Relaxed point defects in Sr3S4Li4Sb2Mg2 (P-3m1)

Each is one defect in a periodic cell, named by the atoms that it adds and removes. Nearby atoms may have rearranged, and its site needn't be the most stable one. Unless it was free, the lattice is the bulk crystal's, which may come from another functional.

One S vacancy (Li28Mg14S27Sb14Sr21), relaxed in r2SCAN+rVV10:
104
Lattice="-8.8202 -7.6385 0 6.6151 19.0963 0 4.4101 0 -21.2463" pbc="T T T"
Sr -2.206 -3.838 -21.227
Sr 2.222 11.467 -21.227
Sr 6.599 11.468 -21.227
S -2.201 -1.27 -19.586
S 2.2 -1.271 -19.586
S 0.001 2.541 -19.586
S 4.397 2.554 -19.57
S 2.205 6.365 -19.589
S 4.41 10.169 -19.569
S 6.629 14.012 -19.57
Li -0.015 -2.517 -18.776
Li 2.186 1.246 -18.777
Li 0.025 5.07 -18.775
Li 4.417 5.124 -18.775
Li 2.174 8.901 -18.775
Li 6.648 8.909 -18.776
Li 4.41 12.731 -18.53
Li -2.211 -1.251 -17.189
Li 0.022 2.539 -17.189
Li 4.196 2.673 -17.208
Li 2.205 6.366 -17.182
Li 4.407 9.935 -17.208
Li 6.834 14.126 -17.208
Li 8.803 17.807 -17.189
S 0.038 -2.526 -16.364
S -2.207 1.23 -16.364
S 2.168 1.295 -16.364
S 0.033 5.102 -16.364
S 4.386 5.115 -16.364
S 2.198 8.878 -16.364
Sr -2.202 -3.799 -14.724
Sr 0 0 -14.694
Sr 2.202 3.83 -14.673
Sr 0.011 7.636 -14.673
Sr 4.402 7.63 -14.673
Sr 2.186 11.45 -14.723
Sr 6.632 11.445 -14.723
Sb -4.403 -5.096 -12.606
Sb -2.203 -1.281 -12.594
Sb -0.008 2.547 -12.594
Sb 2.205 6.365 -12.571
Sb 0.005 10.19 -12.594
Sb 4.409 10.192 -12.606
Sb 6.609 14 -12.606
Mg -4.408 -2.555 -11.58
Mg -2.214 1.27 -11.589
Mg 2.207 1.281 -11.588
Mg -0.008 5.093 -11.58
Mg 2.211 8.917 -11.58
Mg 4.41 12.73 -11.589
Mg 6.621 16.544 -11.588
Mg -4.409 -5.094 -9.673
Mg -2.203 -1.276 -9.669
Mg -0.004 2.546 -9.669
Mg 2.205 6.366 -9.659
Mg 0.002 10.188 -9.669
Mg 4.411 10.187 -9.673
Mg 6.613 14.004 -9.673
Sb -4.408 -2.549 -8.661
Sb -2.208 1.271 -8.666
Sb 2.204 1.276 -8.666
Sb -0.004 5.092 -8.661
Sb 2.206 8.915 -8.661
Sb 4.41 12.731 -8.663
Sb 6.618 16.549 -8.666
Sr -4.41 0 -6.554
Sr -0.001 0 -6.556
Sr -2.207 3.818 -6.555
Sr 2.205 3.819 -6.554
Sr 0 7.639 -6.554
Sr 2.205 11.46 -6.555
Sr 4.412 15.276 -6.555
S -2.204 -1.273 -4.892
S 0 2.546 -4.894
S -2.204 6.366 -4.891
S 2.205 6.366 -4.893
S -0.001 10.186 -4.894
S 4.409 10.185 -4.892
S 2.205 14.005 -4.893
Li -6.616 -6.365 -4.068
Li -4.407 -2.545 -4.065
Li -2.208 1.274 -4.064
Li -0.002 5.09 -4.066
Li -2.202 8.913 -4.066
Li 2.205 8.909 -4.065
Li 4.408 12.733 -4.066
Li -2.189 -1.27 -2.485
Li 0.003 2.543 -2.487
Li -4.421 2.558 -2.485
Li 2.2 6.35 -2.486
Li -2.205 6.366 -2.487
Li 0.001 10.189 -2.487
Li 2.201 14.003 -2.487
S -4.415 -2.551 -1.667
S -2.198 1.271 -1.666
S 0.005 5.089 -1.667
S -2.204 8.917 -1.666
S 2.203 8.919 -1.667
S 0 12.731 -1.668
S 4.404 12.729 -1.666
Sr -4.41 0 -0.022
Sr -2.201 3.816 -0.006
Sr 0.001 7.643 -0.006
Sr 4.406 15.275 -0.006
